Relaxed structures: Fm-3m Au(110) on Cmcm Al2TiO5(010)

6 cells of Au(110) on 2 of Al2TiO5(010), with [1-1-1] along [100]; the film is strained by +0.8% and −4.3% in the plane and +3.0% along its normal. The learned potential PET-MAD placed the film on the substrate, for up to three pairs of terminations. DFT then relaxed up to 6 Å on each side of the interface, with the rest of the substrate held and the rest of the film rigid, and the same atoms of each slab alone.

The interface (Al32Au48O80Ti16), relaxed in r2SCAN+rVV10:
176
Lattice="7.1802 0 0 0 9.6411 0 0 0 43.2" pbc="T T F"
O 3.589 0.972 6.545
O 7.179 0.972 6.545
O 3.586 3.851 6.542
O 7.177 3.851 6.542
Ti 3.589 2.413 7.567
Ti 7.179 2.413 7.567
Al 3.589 5.256 7.619
Al 7.179 5.256 7.619
Al 0 9.207 7.622
Al 3.59 9.207 7.622
O 1.794 5.519 7.812
O 5.384 5.519 7.812
O 1.795 8.951 7.817
O 5.385 8.951 7.817
O 3.589 7.234 8.267
O 7.179 7.234 8.267
O 1.794 2.412 8.504
O 5.384 2.412 8.504
O 3.589 0.617 9.129
O 7.179 0.617 9.129
O 3.589 4.205 9.126
O 7.179 4.205 9.126
Ti 1.795 7.231 9.087
Ti 5.385 7.231 9.087
Al 1.793 0.648 9.498
Al 5.384 0.648 9.498
Al 1.793 4.171 9.498
Al 5.383 4.171 9.498
O 1.794 5.931 10.359
O 5.384 5.931 10.359
O 1.793 8.529 10.361
O 5.383 8.529 10.361
O 1.794 1.138 11.233
O 5.384 1.138 11.233
O 1.794 3.681 11.232
O 5.384 3.681 11.232
Al 1.795 5.361 12.107
Al 5.385 5.361 12.107
Al 1.795 9.101 12.107
Al 5.385 9.101 12.107
Ti 1.795 2.41 12.523
Ti 5.385 2.41 12.523
O 0 5.46 12.544
O 3.59 5.46 12.544
O 0 9.002 12.544
O 3.59 9.002 12.544
O 1.795 7.231 12.986
O 5.385 7.231 12.986
O 0 2.41 13.273
O 3.59 2.41 13.273
O 1.795 0.639 13.715
O 5.385 0.639 13.715
O 1.795 4.182 13.715
O 5.385 4.182 13.715
Ti 0 7.231 13.736
Ti 3.59 7.231 13.736
Al 0 0.54 14.152
Al 3.59 0.54 14.152
Al 0 4.28 14.152
Al 3.59 4.28 14.152
O 0 5.948 15.046
O 3.59 5.948 15.046
O 0 8.514 15.046
O 3.59 8.514 15.046
O 0 1.127 15.876
O 3.59 1.127 15.876
O 0 3.693 15.876
O 3.59 3.693 15.876
Al 0 5.361 16.771
Al 3.59 5.361 16.771
Al 0 9.101 16.771
Al 3.59 9.101 16.771
Ti 0 2.41 17.187
Ti 3.59 2.41 17.187
O 1.795 5.46 17.208
O 5.385 5.46 17.208
O 1.795 9.002 17.208
O 5.385 9.002 17.208
O 0 7.231 17.649
O 3.59 7.231 17.649
O 1.795 2.41 17.937
O 5.385 2.41 17.937
O 0 0.639 18.378
O 3.59 0.639 18.378
O 0 4.182 18.378
O 3.59 4.182 18.378
Ti 1.795 7.231 18.399
Ti 5.385 7.231 18.399
Al 1.795 0.54 18.815
Al 5.385 0.54 18.815
Al 1.795 4.28 18.815
Al 5.385 4.28 18.815
O 1.798 5.954 19.7
O 5.384 5.954 19.699
O 1.774 8.508 19.701
O 5.401 8.507 19.704
O 1.771 1.118 20.561
O 5.404 1.122 20.553
O 1.809 3.697 20.552
O 5.371 3.7 20.556
Al 1.801 5.41 21.426
Al 5.38 5.413 21.424
Al 1.767 9.046 21.429
Al 5.405 9.055 21.436
Ti 1.781 2.41 21.849
Ti 5.393 2.409 21.847
O 3.595 5.432 21.839
O 7.177 5.412 21.823
O 3.579 9.055 21.796
O 0.001 9.023 21.894
O 1.795 7.219 22.353
O 5.386 7.235 22.366
O 3.589 2.379 22.639
O 7.176 2.476 22.611
O 1.778 0.702 23.118
O 5.395 0.666 23.081
O 5.369 4.135 23.104
O 1.804 4.157 23.079
Ti 0.005 7.214 23.215
Ti 3.589 7.239 23.206
Al 3.583 0.508 23.3
Al 7.177 4.309 23.348
Al 3.585 4.352 23.411
Al -0.001 0.469 23.545
O 3.594 8.665 24.307
O 7.146 5.793 24.351
O 3.575 5.896 24.356
O 0.1 8.525 24.411
Au 6.398 1.356 26.046
Au 1.49 2.88 26.111
Au 3.837 4.37 26.219
Au 6.198 6.135 26.421
Au 1.483 7.753 26.419
Au 3.955 9.408 26.401
Au 1.489 0.565 27.69
Au 3.914 2.132 27.687
Au 6.296 3.671 27.651
Au 1.491 5.273 27.657
Au 3.856 6.892 27.673
Au 6.274 8.614 27.7
Au 6.274 1.332 29.212
Au 1.482 2.931 29.211
Au 3.89 4.513 29.208
Au 6.263 6.135 29.202
Au 1.486 7.736 29.218
Au 3.874 9.371 29.212
Au 1.477 0.521 30.676
Au 3.875 2.125 30.695
Au 6.267 3.733 30.679
Au 1.484 5.331 30.678
Au 3.872 6.946 30.687
Au 6.274 8.551 30.688
Au 6.269 1.32 32.195
Au 1.482 2.927 32.195
Au 3.875 4.534 32.195
Au 6.269 6.141 32.195
Au 1.482 7.748 32.195
Au 3.875 9.355 32.195
Au 1.486 0.517 33.677
Au 3.879 2.124 33.677
Au 6.272 3.731 33.677
Au 1.486 5.338 33.677
Au 3.879 6.944 33.677
Au 6.272 8.551 33.677
Au 6.271 1.318 35.263
Au 1.485 2.924 35.263
Au 3.878 4.531 35.263
Au 6.271 6.138 35.263
Au 1.485 7.745 35.263
Au 3.878 9.352 35.263
Au 1.485 0.514 36.622
Au 3.878 2.121 36.622
Au 6.272 3.728 36.622
Au 1.485 5.335 36.622
Au 3.878 6.942 36.622
Au 6.272 8.549 36.622

The strained slab of Fm-3m Au(110) alone (Au48), relaxed in r2SCAN+rVV10:
48
Lattice="7.1802 0 0 0 9.6411 0 0 0 24" pbc="T T F"
Au 6.264 1.322 6.862
Au 1.477 2.929 6.862
Au 3.871 4.536 6.862
Au 6.264 6.143 6.862
Au 1.477 7.75 6.862
Au 3.871 9.357 6.862
Au 1.477 0.519 8.208
Au 3.87 2.126 8.208
Au 6.264 3.733 8.208
Au 1.477 5.339 8.208
Au 3.87 6.946 8.208
Au 6.264 8.553 8.208
Au 6.263 1.323 9.775
Au 1.476 2.93 9.775
Au 3.87 4.537 9.775
Au 6.263 6.143 9.775
Au 1.476 7.75 9.775
Au 3.87 9.357 9.775
Au 1.476 0.52 11.229
Au 3.87 2.127 11.229
Au 6.263 3.733 11.229
Au 1.476 5.34 11.229
Au 3.87 6.947 11.229
Au 6.263 8.554 11.229
Au 6.263 1.323 12.76
Au 1.477 2.93 12.76
Au 3.87 4.537 12.76
Au 6.263 6.144 12.76
Au 1.477 7.751 12.76
Au 3.87 9.357 12.76
Au 1.481 0.52 14.242
Au 3.874 2.127 14.242
Au 6.267 3.734 14.242
Au 1.481 5.34 14.242
Au 3.874 6.947 14.242
Au 6.267 8.554 14.242
Au 6.266 1.321 15.828
Au 1.48 2.927 15.828
Au 3.873 4.534 15.828
Au 6.266 6.141 15.828
Au 1.48 7.748 15.828
Au 3.873 9.355 15.828
Au 1.48 0.517 17.187
Au 3.873 2.124 17.187
Au 6.267 3.731 17.187
Au 1.48 5.338 17.187
Au 3.873 6.945 17.187
Au 6.267 8.552 17.187
